Relaxed point defects in In3AlO6 (R-3)

Each is one defect in a periodic cell, named by the atoms that it adds and removes. Nearby atoms may have rearranged, and its site needn't be the most stable one. Unless it was free, the lattice is the bulk crystal's, which may come from another functional.

One O vacancy (Al8In24O47, charge +2), loosely relaxed in r2SCAN:
79
Lattice="0 0 -10.4597 -8.8505 5.1098 -3.4866 8.8505 5.1098 -3.4866" pbc="T T T"
O 0.578 8.807 -16.276
In -1.361 8.484 -15.27
O 2.781 7.86 -14.66
O 5.101 6.168 -14.64
Al -0.001 5.118 -13.949
O -5.091 4.068 -13.216
O 3.762 4.074 -13.208
O -0.947 8.973 -13.207
O 0.558 3.704 -12.81
O -1.523 5.299 -12.831
O 7.363 5.307 -12.783
O 0.913 6.302 -12.753
In -3.639 5.628 -12.638
In 5.231 5.597 -12.598
In 2.276 7.947 -12.618
Al -4.439 2.567 -12.162
Al 0.092 10.055 -12.058
In -1.382 3.409 -11.809
In -6.672 4.779 -11.783
In 2.165 4.772 -11.769
In -0.817 7.103 -11.766
O -2.905 7.477 -11.656
O -5.354 6.467 -11.608
O 3.513 6.451 -11.598
O 2.778 2.734 -11.211
O -3.452 3.902 -11.179
O 5.428 3.873 -11.187
O 0.693 8.639 -11.133
Al 4.416 7.667 -10.445
O -0.985 3.84 -9.779
O -7.25 4.93 -9.718
O 1.618 4.862 -9.685
O -0.653 6.618 -9.714
O 0.945 1.181 -9.318
O -3.844 6.292 -9.299
O 5.023 6.282 -9.271
O 2.929 7.844 -9.258
In 2.288 2.847 -9.156
In -3.074 4.303 -9.133
In 5.803 4.293 -9.148
In 0.823 8.116 -9.079
Al -0.024 5.108 -8.708
In -0.828 2.097 -8.588
In 3.061 5.924 -8.277
In -5.774 5.954 -8.34
In -2.253 7.356 -8.303
O -4.997 3.943 -8.156
O 3.862 3.955 -8.162
O -0.919 9.025 -8.166
O -2.863 2.344 -8.093
O 7.289 5.469 -7.817
O 0.543 3.442 -7.658
O -1.654 5.289 -7.714
O 0.975 6.361 -7.67
Al 4.448 2.575 -6.987
Al 0.018 10.189 -7.002
O -5.459 6.353 -6.289
O -2.793 7.49 -6.256
O 3.455 6.343 -6.223
O 2.963 2.798 -5.797
O -3.534 3.787 -5.806
O 5.389 3.792 -5.85
In -2.193 5.453 -5.672
In 0.904 3.172 -5.616
In 6.695 5.446 -5.648
In 1.38 6.84 -5.638
In -5.267 4.627 -4.813
In 3.665 4.628 -4.794
In -2.412 2.337 -4.695
O -0.924 3.839 -4.749
O -7.367 4.91 -4.706
O -0.583 6.489 -4.662
O 1.52 4.939 -4.622
O 0.901 1.376 -4.357
O -3.793 6.157 -4.241
O -2.81 2.366 -2.693
In 1.349 1.733 -2.202
Al 4.415 2.559 -1.761
O -0.575 1.419 -1.16

One O vacancy (Al8In24O47, charge +1, atomic moments summing to 0.6 μB), loosely relaxed in r2SCAN:
79
Lattice="0 0 -10.4597 -8.8505 5.1098 -3.4866 8.8505 5.1098 -3.4866" pbc="T T T"
O 0.575 8.815 -16.28
In -1.362 8.499 -15.277
O 2.782 7.859 -14.675
O -5.087 4.07 -13.218
O 3.769 4.076 -13.218
O -0.951 8.946 -13.208
O 0.564 3.704 -12.797
O -1.513 5.292 -12.797
O 7.358 5.321 -12.772
O 0.917 6.304 -12.773
In -3.628 5.619 -12.631
In 5.24 5.616 -12.616
In 2.273 7.954 -12.629
Al -4.434 2.562 -12.186
Al 0.08 10.074 -12.087
In -1.37 3.39 -11.765
In -6.681 4.789 -11.791
In 2.173 4.777 -11.787
In -0.814 7.113 -11.777
O -2.911 7.476 -11.656
O -5.352 6.466 -11.621
O 3.503 6.456 -11.615
O 2.783 2.737 -11.209
O -3.447 3.889 -11.182
O 5.421 3.878 -11.194
O 0.685 8.648 -11.143
Al 4.411 7.669 -10.452
O -0.975 3.768 -9.715
O -7.241 4.919 -9.721
O 1.626 4.905 -9.726
O -0.661 6.612 -9.726
O 0.931 1.198 -9.301
O -3.84 6.277 -9.306
O 5.01 6.28 -9.274
O 2.924 7.857 -9.271
In 2.264 2.865 -9.158
In 5.799 4.293 -9.154
In -3.056 4.281 -9.128
In 0.814 8.138 -9.084
Al -0.012 5.107 -8.72
In -0.802 2.05 -8.282
In -5.774 5.95 -8.335
In 3.052 5.928 -8.293
In -2.252 7.351 -8.307
O -5.007 3.953 -8.156
O 3.86 3.955 -8.166
O -0.928 9.029 -8.157
O -2.92 2.35 -8.118
O 7.278 5.421 -7.797
O 0.667 3.57 -7.687
O -1.644 5.297 -7.709
O 0.974 6.404 -7.689
Al 4.437 2.567 -6.99
O -5.444 6.352 -6.28
O -2.795 7.488 -6.257
O 3.444 6.34 -6.238
O 2.95 2.779 -5.798
O -3.529 3.784 -5.81
O 5.376 3.78 -5.847
In 0.849 3.116 -5.651
In 6.686 5.445 -5.66
In -2.188 5.452 -5.666
In 1.368 6.835 -5.644
In -5.259 4.621 -4.813
In 3.641 4.616 -4.81
In -2.347 2.309 -4.749
O -0.929 3.88 -4.709
O -7.363 4.915 -4.683
O -0.585 6.503 -4.654
O 1.503 4.915 -4.646
O 0.916 1.349 -4.32
O -3.786 6.158 -4.234
O 5.089 6.159 -4.208
Al -0.004 5.109 -3.49
O -2.803 2.369 -2.728
In 1.353 1.729 -2.195
Al 4.418 2.562 -1.758
O -0.574 1.406 -1.189
Al 0.001 0.007 -0.011

One Al vacancy (Al7In24O48, charge -3), relaxed in r2SCAN:
79
Lattice="0 0 -10.4597 -8.8505 5.1098 -3.4866 8.8505 5.1098 -3.4866" pbc="T T T"
O 0.628 8.676 -16.119
In -1.315 8.55 -15.372
O 2.861 7.85 -14.639
O -5.071 4.056 -13.219
O 3.771 4.088 -13.217
O -0.965 8.883 -13.226
O 0.623 3.745 -12.795
O -1.497 5.324 -12.772
O 0.937 6.326 -12.797
O 7.203 5.337 -12.633
In -3.62 5.611 -12.617
In 5.202 5.63 -12.594
In 2.247 8.021 -12.635
In -6.747 4.801 -11.885
In -1.372 3.42 -11.813
In 2.18 4.778 -11.789
In -0.778 7.175 -11.772
O -5.293 6.443 -11.611
O 3.491 6.474 -11.634
O -2.901 7.462 -11.61
O 2.801 2.744 -11.186
O 5.373 3.815 -11.153
O -3.423 3.887 -11.189
O 0.675 8.712 -11.181
Al -4.424 7.663 -10.46
Al 4.427 7.663 -10.46
O -0.619 6.559 -9.767
O -0.976 3.797 -9.733
O -7.208 4.938 -9.74
O 1.659 4.909 -9.731
O 5.014 6.244 -9.31
O -3.862 6.258 -9.286
O 2.936 7.805 -9.308
O 1.024 1.312 -9.148
In 2.279 2.899 -9.107
In -3.048 4.275 -9.131
In 5.827 4.262 -9.148
In 0.787 8.243 -9.035
Al -8.849 5.108 -8.717
Al 0.002 5.108 -8.717
In -0.784 1.972 -8.399
In 3.052 5.941 -8.302
In -5.824 5.954 -8.285
In -2.275 7.317 -8.326
O -1.021 8.904 -8.286
O -2.932 2.411 -8.125
O -5.011 3.971 -8.123
O 3.866 3.958 -8.147
O 0.622 3.658 -7.667
O -1.655 5.307 -7.702
O 7.212 5.278 -7.693
O 0.979 6.419 -7.7
O -0.671 1.503 -6.253
O -5.369 6.401 -6.28
O 3.427 6.328 -6.244
O -2.798 7.472 -6.247
O 2.904 2.753 -5.823
O -3.487 3.741 -5.799
O 5.296 3.772 -5.822
In 0.782 3.04 -5.662
In -2.177 5.437 -5.644
In 1.376 6.796 -5.62
In 6.75 5.414 -5.548
Al -4.424 7.663 -5.23
Al 4.427 7.663 -5.23
In -2.244 2.195 -4.799
In -5.199 4.586 -4.839
In 3.623 4.605 -4.816
O -7.2 4.879 -4.8
O 1.5 4.891 -4.661
O -0.933 3.889 -4.637
O -0.619 6.47 -4.639
O 0.969 1.332 -4.207
O -3.768 6.128 -4.216
O 5.074 6.16 -4.214
Al 0.002 5.108 -3.487
O -2.857 2.366 -2.794
In 1.318 1.665 -2.061
O -0.625 1.54 -1.313

One Al vacancy (Al7In24O48, charge -2, atomic moments summing to 0.9 μB), loosely relaxed in r2SCAN:
79
Lattice="0 0 -10.4597 -8.8505 5.1098 -3.4866 8.8505 5.1098 -3.4866" pbc="T T T"
O 0.624 8.693 -16.174
In -1.322 8.547 -15.367
O 2.832 7.855 -14.654
O -5.063 4.056 -13.218
O 3.766 4.08 -13.217
O -0.967 8.885 -13.229
O 0.607 3.728 -12.791
O -1.496 5.325 -12.774
O 0.936 6.317 -12.791
O 7.217 5.332 -12.68
In -3.62 5.615 -12.618
In 5.203 5.628 -12.604
In 2.246 8.014 -12.631
In -6.739 4.798 -11.881
In -1.373 3.419 -11.801
In 2.177 4.779 -11.788
In -0.784 7.173 -11.777
O -5.314 6.449 -11.616
O 3.489 6.475 -11.632
O -2.908 7.459 -11.615
O 2.804 2.75 -11.187
O 5.39 3.834 -11.166
O -3.432 3.887 -11.189
O 0.672 8.711 -11.178
Al -4.424 7.663 -10.46
O -0.627 6.585 -9.753
O -0.979 3.803 -9.732
O -7.21 4.935 -9.744
O 1.654 4.917 -9.731
O 5.009 6.248 -9.305
O -3.863 6.258 -9.288
O 2.931 7.824 -9.304
O 1.011 1.299 -9.195
In 2.276 2.899 -9.118
In -3.052 4.274 -9.132
In 5.823 4.266 -9.144
In 0.791 8.237 -9.04
Al -8.849 5.108 -8.717
Al 0.002 5.108 -8.716
In -0.787 1.978 -8.394
In -5.819 5.95 -8.29
In 3.055 5.943 -8.302
In -2.273 7.316 -8.316
O -1.008 8.916 -8.239
O -2.927 2.392 -8.13
O -5.005 3.968 -8.129
O 3.866 3.958 -8.145
O 0.63 3.631 -7.681
O -1.65 5.299 -7.701
O 7.213 5.281 -7.689
O 0.983 6.413 -7.701
Al -4.423 2.553 -6.974
O -0.669 1.505 -6.255
O -5.387 6.382 -6.267
O 3.436 6.329 -6.245
O -2.801 7.466 -6.246
O 2.911 2.757 -5.818
O -3.486 3.741 -5.801
O 5.317 3.767 -5.817
In 0.787 3.043 -5.657
In -2.174 5.437 -5.644
In 6.743 5.417 -5.551
In 1.377 6.796 -5.632
Al -4.424 7.663 -5.23
In -2.243 2.202 -4.803
In -5.199 4.588 -4.83
In 3.623 4.602 -4.815
O -7.214 4.883 -4.754
O 1.5 4.89 -4.659
O -0.933 3.898 -4.642
O -0.603 6.487 -4.642
O 0.971 1.33 -4.204
O -3.763 6.136 -4.216
O 5.067 6.16 -4.215
Al 0.002 5.108 -3.487
O -2.828 2.361 -2.779
In 1.325 1.668 -2.066
Al -4.424 2.553 -1.743
O -0.62 1.523 -1.258

One In vacancy (Al8In23O48, charge -3), loosely relaxed in r2SCAN:
79
Lattice="0 0 -10.4597 -8.8505 5.1098 -3.4866 8.8505 5.1098 -3.4866" pbc="T T T"
O 0.579 8.784 -16.276
In -1.367 8.521 -15.279
O 2.776 7.844 -14.692
O -3.78 6.155 -14.642
O -5.08 4.049 -13.217
O 3.799 4.089 -13.203
O -0.989 8.856 -13.202
O 7.278 5.132 -12.922
O 0.589 3.716 -12.791
O -1.508 5.309 -12.805
O 0.925 6.305 -12.804
In -3.627 5.597 -12.586
In 5.341 5.707 -12.583
In 2.26 7.994 -12.634
Al 4.428 2.571 -12.181
In -1.356 3.393 -11.763
In -6.717 4.801 -11.798
In 2.198 4.789 -11.803
In -0.803 7.136 -11.785
O -5.344 6.448 -11.603
O 3.477 6.472 -11.648
O -2.922 7.44 -11.612
O 2.781 2.755 -11.18
O -3.455 3.85 -11.181
O 5.393 3.872 -11.163
O 0.676 8.694 -11.212
Al -4.44 7.642 -10.454
Al 4.418 7.666 -10.459
Al -0.035 0.059 -10.406
O -0.954 4.026 -9.85
O 1.659 4.983 -9.783
O -7.211 4.91 -9.732
O -0.648 6.692 -9.728
O 1.027 1.124 -9.373
O -3.821 6.229 -9.277
O 4.964 6.248 -9.261
O 2.928 7.869 -9.288
In 2.109 2.858 -9.104
In -2.938 4.186 -9.076
In 5.784 4.265 -9.122
In 0.811 8.207 -9.146
Al 0.015 5.117 -8.731
Al 8.843 5.111 -8.708
In -5.782 5.936 -8.294
In 3.021 5.898 -8.307
In -2.237 7.343 -8.291
O 3.844 3.917 -8.164
O -0.921 9.032 -8.19
O -2.991 2.361 -8.078
O -5.023 3.974 -8.129
O 0.868 3.843 -7.676
O 7.181 5.213 -7.655
O -1.597 5.339 -7.671
O 0.986 6.521 -7.733
O 3.439 6.32 -6.254
O -5.389 6.353 -6.227
O -2.812 7.441 -6.231
O -0.665 1.469 -6.117
O 2.914 2.733 -5.794
In 0.733 3.006 -5.801
O 5.321 3.739 -5.786
O -3.517 3.761 -5.769
In 1.355 6.816 -5.67
In -2.183 5.423 -5.636
In 6.659 5.431 -5.617
Al 4.423 7.657 -5.238
In -2.22 2.195 -4.865
In -5.243 4.602 -4.801
In 3.593 4.586 -4.794
O -0.927 3.918 -4.664
O -7.352 4.906 -4.687
O 1.489 4.891 -4.682
O -0.582 6.513 -4.658
O 1.02 1.289 -4.176
O 5.055 6.158 -4.229
Al 0.005 5.091 -3.512
O -2.783 2.363 -2.783
In 1.374 1.728 -2.145
O -0.576 1.414 -1.195

One In vacancy (Al8In23O48, charge -2, atomic moments summing to 0.9 μB), loosely relaxed in r2SCAN:
79
Lattice="0 0 -10.4597 -8.8505 5.1098 -3.4866 8.8505 5.1098 -3.4866" pbc="T T T"
O 0.579 8.79 -16.272
In -1.363 8.509 -15.277
O -3.781 6.154 -14.651
O 2.78 7.844 -14.686
O -5.079 4.052 -13.213
O 3.793 4.087 -13.201
O -0.987 8.863 -13.206
O 7.292 5.148 -12.919
O 0.587 3.714 -12.792
O -1.507 5.309 -12.803
O 0.928 6.304 -12.799
In -3.626 5.6 -12.591
In 5.321 5.684 -12.589
In 2.264 7.987 -12.629
Al 4.425 2.567 -12.185
Al -0.003 10.202 -12.196
In -1.358 3.389 -11.774
In -6.708 4.796 -11.795
In 2.192 4.788 -11.795
In -0.804 7.136 -11.787
O -5.351 6.453 -11.613
O 3.488 6.47 -11.638
O -2.922 7.444 -11.617
O 2.778 2.749 -11.181
O -3.448 3.852 -11.175
O 5.401 3.875 -11.171
O 0.676 8.69 -11.203
Al -4.439 7.646 -10.46
Al -0.024 0.052 -10.42
Al 4.418 7.664 -10.449
O -0.951 4.038 -9.852
O 1.663 4.98 -9.769
O -7.209 4.907 -9.729
O -0.649 6.687 -9.723
O 1.011 1.128 -9.368
O -3.829 6.232 -9.285
O 4.973 6.251 -9.261
O 2.926 7.873 -9.284
In 2.127 2.862 -9.111
In -2.948 4.2 -9.081
In 5.783 4.266 -9.125
In 0.811 8.201 -9.138
Al 0.016 5.125 -8.723
In -5.78 5.932 -8.305
In 3.033 5.91 -8.304
In -2.25 7.342 -8.291
O 3.841 3.923 -8.162
O -0.927 9.028 -8.174
O -2.979 2.349 -8.086
O -5.003 3.964 -8.134
O 0.817 3.797 -7.695
O 7.193 5.233 -7.667
O -1.606 5.336 -7.676
O 0.986 6.501 -7.724
O -5.402 6.349 -6.237
O 3.441 6.324 -6.249
O -2.81 7.45 -6.233
O -0.667 1.482 -6.119
O 2.913 2.736 -5.799
In 0.751 3.031 -5.78
O 5.326 3.742 -5.791
O -3.514 3.76 -5.775
In 1.362 6.821 -5.662
In -2.182 5.425 -5.638
In 6.659 5.431 -5.622
Al 4.424 7.657 -5.23
In -2.239 2.209 -4.842
In -5.242 4.604 -4.799
In 3.598 4.587 -4.796
O -0.927 3.912 -4.664
O -7.356 4.906 -4.679
O 1.491 4.891 -4.683
O -0.578 6.509 -4.658
O 0.999 1.3 -4.203
O 5.062 6.154 -4.222
Al 0.005 5.092 -3.509
O -2.786 2.363 -2.772
In 1.369 1.729 -2.156
O -0.574 1.411 -1.197

One interstitial O atom (Al8In24O49, charge -2), loosely relaxed in r2SCAN:
81
Lattice="0 0 -10.4597 -8.8505 5.1098 -3.4866 8.8505 5.1098 -3.4866" pbc="T T T"
In -1.235 8.656 -15.233
O 2.721 7.858 -14.693
O -3.759 6.176 -14.638
Al 0.003 5.161 -13.915
O -5.123 4.097 -13.201
O 3.789 4.077 -13.239
O 7.287 5.306 -13.079
O -1.133 8.676 -13.057
O 0.587 3.733 -12.76
O -1.516 5.307 -12.734
In 5.253 5.628 -12.661
O 0.947 6.3 -12.747
In -3.665 5.611 -12.571
In 2.292 7.99 -12.586
Al -4.481 2.589 -12.194
Al 4.484 2.59 -12.194
In -1.376 3.376 -11.774
In 2.201 4.79 -11.797
In -6.873 4.823 -11.746
In -0.832 7.118 -11.728
O -5.431 6.46 -11.605
O 3.524 6.46 -11.625
O -2.999 7.402 -11.554
O 2.849 2.78 -11.215
O -3.466 3.876 -11.151
O 5.447 3.935 -11.206
O 0.675 8.672 -11.222
O 1.637 4.904 -9.753
O -0.983 3.735 -9.715
O -0.66 6.557 -9.713
O 0.953 1.26 -9.594
O -6.937 4.902 -9.572
O 4.983 6.254 -9.261
O 2.94 7.849 -9.273
In 2.249 2.861 -9.174
O -3.834 6.255 -9.248
In 0.829 8.144 -9.185
In -3.023 4.241 -9.085
In 5.775 4.246 -9.099
Al 0.002 5.045 -8.708
In -0.735 1.857 -8.26
In 3.047 5.922 -8.311
In -2.231 7.341 -8.288
O -0.916 9.009 -8.308
In -5.744 5.941 -8.242
O -2.873 2.286 -8.118
O -4.905 3.923 -8.066
O 3.834 3.943 -8.138
O 0.687 3.538 -7.72
O -1.621 5.28 -7.664
O 7.174 5.304 -7.733
O 0.984 6.365 -7.728
O 0.003 0.003 -7.472
Al -4.38 2.53 -6.942
Al 4.383 2.533 -6.942
O 3.43 6.354 -6.266
O -5.345 6.371 -6.227
O -2.74 7.503 -6.229
O -0.772 1.758 -6.084
O 0.615 8.769 -6.105
O 2.925 2.781 -5.773
O -3.495 3.773 -5.761
O 5.328 3.752 -5.787
In 6.64 5.433 -5.697
In 1.354 6.846 -5.687
In 0.789 3.099 -5.613
In -2.156 5.483 -5.598
Al 0.001 0.002 -5.494
In -2.27 2.275 -4.754
In -5.238 4.617 -4.801
In 3.605 4.623 -4.824
O -7.34 4.921 -4.822
O 1.499 4.932 -4.652
O -0.94 4.01 -4.579
O -0.539 6.589 -4.63
O 1.006 1.356 -4.25
O 5.022 6.188 -4.242
O -2.841 2.407 -2.74
In 1.385 1.755 -2.212
O -0.589 1.403 -1.335
Al 0.002 0.001 -0.164

One interstitial O atom (Al8In24O49, charge -1, atomic moments summing to 0.9 μB), loosely relaxed in r2SCAN:
81
Lattice="0 0 -10.4597 -8.8505 5.1098 -3.4866 8.8505 5.1098 -3.4866" pbc="T T T"
In -1.316 8.568 -15.346
O -3.759 6.173 -14.654
O 2.738 7.854 -14.682
O -0.085 10.044 -14.394
Al -0.001 5.155 -13.925
O -5.11 4.088 -13.203
O 3.77 4.075 -13.229
O -1.093 8.75 -13.117
O 7.287 5.316 -13.035
O 0.58 3.736 -12.768
O 0.938 6.318 -12.758
O -1.511 5.318 -12.743
In 5.229 5.632 -12.657
In -3.65 5.617 -12.588
In 2.287 8.002 -12.588
Al -4.461 2.581 -12.2
Al 4.454 2.578 -12.196
In -1.371 3.383 -11.775
In 2.186 4.791 -11.792
In -6.808 4.78 -11.744
In -0.814 7.124 -11.74
O -5.399 6.463 -11.615
O 3.509 6.465 -11.62
O -2.954 7.446 -11.606
O 2.815 2.759 -11.199
O -3.458 3.878 -11.164
O 5.437 3.918 -11.214
O 0.656 8.699 -11.22
O -0.981 3.735 -9.714
O 1.636 4.901 -9.747
O -0.647 6.575 -9.722
O -6.965 4.944 -9.594
O 0.922 1.197 -9.415
O -3.822 6.262 -9.289
O 4.988 6.267 -9.263
O 2.93 7.858 -9.279
In 2.242 2.857 -9.152
In 0.827 8.156 -9.163
In -3.027 4.247 -9.103
In 5.77 4.278 -9.125
Al 0.002 5.052 -8.711
In 3.046 5.927 -8.309
In -5.722 5.96 -8.258
In -2.23 7.338 -8.314
O -0.918 9.016 -8.275
In -0.786 1.891 -8.246
O 3.841 3.949 -8.15
O -2.894 2.295 -8.117
O -4.918 3.936 -8.081
O 0.675 3.543 -7.717
O -1.628 5.284 -7.683
O 7.199 5.308 -7.734
O 0.983 6.372 -7.725
Al 4.405 2.552 -6.964
Al -4.396 2.541 -6.946
O 3.437 6.354 -6.264
O -2.769 7.488 -6.257
O -5.362 6.367 -6.233
O -0.724 1.719 -6.109
O 0.618 8.762 -6.079
O 2.937 2.786 -5.784
O -3.499 3.767 -5.768
O 5.344 3.761 -5.803
In 6.658 5.442 -5.684
In 1.362 6.834 -5.683
In 0.808 3.114 -5.621
In -2.168 5.46 -5.621
Al 0.032 0.044 -5.354
In -2.259 2.276 -4.768
In -5.238 4.616 -4.8
In 3.616 4.622 -4.824
O -7.338 4.937 -4.774
O -0.935 3.993 -4.6
O 1.504 4.934 -4.648
O -0.555 6.569 -4.649
O 1.007 1.359 -4.238
O 5.037 6.18 -4.241
Al -8.847 5.108 -3.615
O -2.816 2.397 -2.744
In 1.383 1.757 -2.206
O -0.566 1.41 -1.28

One interstitial Al atom (Al9In24O48, charge +3), loosely relaxed in r2SCAN:
81
Lattice="0 0 -10.4597 -8.8505 5.1098 -3.4866 8.8505 5.1098 -3.4866" pbc="T T T"
O 0.553 8.91 -15.926
In -1.614 8.216 -15.359
O 2.869 7.827 -14.685
O -0.934 9.034 -13.41
O 3.726 4.052 -13.201
O 0.567 3.688 -12.798
O -1.466 5.317 -12.827
O 0.914 6.323 -12.824
In -3.529 5.652 -12.711
In 2.247 7.965 -12.655
In 5.213 5.6 -12.578
O 7.439 5.288 -12.441
In -6.31 4.714 -11.871
In -1.362 3.401 -11.825
In 2.152 4.789 -11.777
In -0.771 7.113 -11.766
O -5.265 6.491 -11.717
O -2.846 7.506 -11.69
O 3.484 6.475 -11.636
O -3.449 3.901 -11.251
O 5.343 3.825 -11.201
O 0.649 8.709 -11.195
O 2.717 2.712 -11.143
Al 8.848 5.109 -11.064
Al 4.387 7.685 -10.499
Al 0.001 0.002 -10.345
O -7.365 4.896 -9.921
O -0.979 3.937 -9.821
O 1.649 4.971 -9.714
O -0.636 6.713 -9.701
O -3.868 6.293 -9.34
O 5.02 6.27 -9.337
O 2.912 7.89 -9.311
In -3.127 4.338 -9.226
In 5.778 4.295 -9.169
In 2.244 2.909 -9.091
In 0.818 8.214 -9.081
O 0.86 1.136 -8.956
Al 0.024 5.213 -8.73
Al -8.843 5.111 -8.511
In -0.924 2.403 -8.385
In -5.768 6 -8.275
In 3.073 5.966 -8.29
In -2.26 7.341 -8.337
O -2.986 2.416 -8.233
O -5.076 4.005 -8.204
O 3.867 3.969 -8.15
O -0.931 9.023 -7.982
O -1.651 5.28 -7.765
O 0.644 3.683 -7.714
O 7.225 5.307 -7.708
O 0.992 6.515 -7.658
Al 4.463 2.583 -7.012
O -0.561 1.401 -6.437
O -2.915 7.403 -6.335
O -5.491 6.314 -6.211
O 3.481 6.313 -6.227
O -3.511 3.724 -5.855
O 2.922 2.741 -5.849
O 5.378 3.758 -5.826
In 0.833 3.073 -5.683
In -2.188 5.342 -5.739
In 6.707 5.41 -5.596
In 1.398 6.827 -5.604
Al 4.505 7.597 -5.242
In -2.303 2.223 -4.794
In -5.222 4.592 -4.848
In 3.633 4.582 -4.804
O -0.924 3.823 -4.717
O 1.507 4.891 -4.664
O -0.594 6.426 -4.747
O -7.345 4.903 -4.495
O -3.743 6.151 -4.277
O 0.99 1.316 -4.222
O 5.148 6.107 -4.171
Al 0.006 5.068 -3.526
O -4.951 3.996 -2.846
O -2.719 2.308 -2.73
In 1.332 1.712 -2.107
Al 4.328 2.525 -1.755
O -0.57 1.409 -1.009

One interstitial In atom (Al8In25O48, charge +3), relaxed in r2SCAN:
81
Lattice="0 0 -10.4597 -8.8505 5.1098 -3.4866 8.8505 5.1098 -3.4866" pbc="T T T"
O 0.636 8.875 -16.101
In -1.645 8.205 -15.389
O 2.867 7.829 -14.685
O -1.015 8.857 -13.267
O 3.724 4.053 -13.212
O 0.571 3.713 -12.787
O -1.465 5.334 -12.821
O 0.926 6.34 -12.814
In -3.529 5.666 -12.717
O 7.366 5.232 -12.616
In 5.208 5.592 -12.601
In 2.282 7.963 -12.63
In -6.29 4.695 -11.905
In -1.367 3.399 -11.849
In 2.153 4.797 -11.783
In -0.779 7.12 -11.762
O -5.296 6.486 -11.726
O 3.501 6.464 -11.629
O -2.883 7.478 -11.644
O -3.46 3.906 -11.261
O 2.739 2.728 -11.157
O 5.34 3.826 -11.201
O 0.681 8.697 -11.136
In 8.844 5.112 -10.999
Al 4.413 7.668 -10.487
Al 0 0 -10.423
O -0.987 3.957 -9.848
O -7.185 4.914 -9.763
O 1.652 4.973 -9.726
O -0.635 6.7 -9.708
O -3.884 6.286 -9.334
O 5.031 6.251 -9.327
O 2.932 7.873 -9.3
In -3.14 4.332 -9.233
O 0.849 1.225 -9.126
In 2.241 2.918 -9.113
In 5.758 4.265 -9.145
In 0.834 8.191 -9.058
Al 0.027 5.214 -8.741
In -0.917 2.435 -8.417
In -2.256 7.337 -8.361
Al -8.835 5.111 -8.295
In -5.771 5.988 -8.273
In 3.08 5.961 -8.296
O -2.967 2.392 -8.244
O -5.033 3.986 -8.159
O 3.85 3.96 -8.142
O -0.926 9.014 -8.039
O -1.65 5.267 -7.775
O 0.647 3.685 -7.715
O 7.206 5.284 -7.655
O 0.995 6.487 -7.672
Al 4.436 2.569 -7
O -2.927 7.386 -6.361
O -0.668 1.563 -6.292
O -5.481 6.32 -6.22
O 3.481 6.312 -6.238
O 2.901 2.742 -5.84
O -3.497 3.714 -5.848
O 5.355 3.75 -5.817
In 0.819 3.107 -5.66
In -2.176 5.334 -5.746
In 6.681 5.406 -5.576
In 1.407 6.825 -5.627
Al 4.503 7.596 -5.254
In -5.221 4.597 -4.874
In -2.29 2.226 -4.792
In 3.625 4.577 -4.81
O -0.582 6.453 -4.758
O -0.93 3.87 -4.671
O 1.509 4.911 -4.656
O -7.339 4.913 -4.55
O -3.733 6.157 -4.287
O 0.982 1.353 -4.162
O 5.121 6.119 -4.186
Al 0.009 5.097 -3.513
O -4.931 3.993 -2.872
O -2.729 2.312 -2.739
In 1.343 1.737 -2.083
Al 4.327 2.526 -1.767
O -0.582 1.408 -1.064

One interstitial In atom (Al8In25O48, charge +1), loosely relaxed in r2SCAN:
81
Lattice="0 0 -10.4597 -8.8505 5.1098 -3.4866 8.8505 5.1098 -3.4866" pbc="T T T"
O 0.61 8.857 -16.145
In -1.626 8.217 -15.426
O 2.86 7.838 -14.695
O 3.727 4.053 -13.215
O -1.01 8.844 -13.234
O 0.571 3.719 -12.782
O -1.464 5.336 -12.814
O 0.932 6.339 -12.816
O 7.367 5.268 -12.655
In -3.531 5.666 -12.703
In 5.203 5.6 -12.604
In 2.285 7.974 -12.632
In -6.306 4.706 -11.949
In -1.37 3.402 -11.849
In 2.155 4.801 -11.785
In -0.78 7.125 -11.76
O -5.294 6.491 -11.717
O 3.495 6.467 -11.624
O -2.891 7.47 -11.626
O -3.457 3.9 -11.252
O 2.753 2.738 -11.163
O 5.348 3.831 -11.21
O 0.689 8.698 -11.123
Al 4.416 7.666 -10.482
Al 0 0.001 -10.438
O -0.993 3.97 -9.851
O -7.181 4.921 -9.717
O 1.648 4.969 -9.729
O -0.633 6.694 -9.707
O 5.028 6.247 -9.326
O -3.885 6.285 -9.329
O 2.937 7.869 -9.297
O 0.881 1.21 -9.171
In -3.138 4.33 -9.219
In 2.25 2.917 -9.116
In 5.767 4.256 -9.149
In 0.836 8.184 -9.058
Al 0.023 5.203 -8.739
In -0.919 2.413 -8.453
In -2.259 7.333 -8.362
Al -8.833 5.113 -8.3
In -5.775 5.986 -8.272
In 3.082 5.955 -8.298
O -2.977 2.391 -8.233
O -5.023 3.985 -8.139
O 3.856 3.962 -8.141
O -0.929 9.011 -8.047
O -1.645 5.275 -7.765
O 0.645 3.676 -7.724
O 0.996 6.47 -7.676
O 7.202 5.276 -7.646
In -0.001 0.002 -7.489
Al 4.433 2.568 -6.996
O -2.939 7.375 -6.364
O -0.674 1.565 -6.257
O -5.477 6.323 -6.219
O 3.48 6.314 -6.241
O 2.902 2.749 -5.842
O -3.495 3.714 -5.844
O 5.351 3.749 -5.815
In 0.807 3.106 -5.662
In -2.176 5.337 -5.732
In 6.675 5.406 -5.577
In 1.401 6.816 -5.63
Al 4.498 7.603 -5.253
In -5.216 4.597 -4.877
In -2.284 2.226 -4.79
In 3.621 4.578 -4.812
O -0.935 3.88 -4.651
O 1.506 4.904 -4.651
O -0.581 6.446 -4.748
O -7.338 4.91 -4.562
O -3.742 6.158 -4.277
O 0.975 1.367 -4.15
O 5.106 6.125 -4.19
Al 0.007 5.101 -3.508
O -4.914 3.989 -2.878
O -2.736 2.311 -2.736
In 1.347 1.743 -2.085
Al 4.336 2.528 -1.765
O -0.582 1.411 -1.075
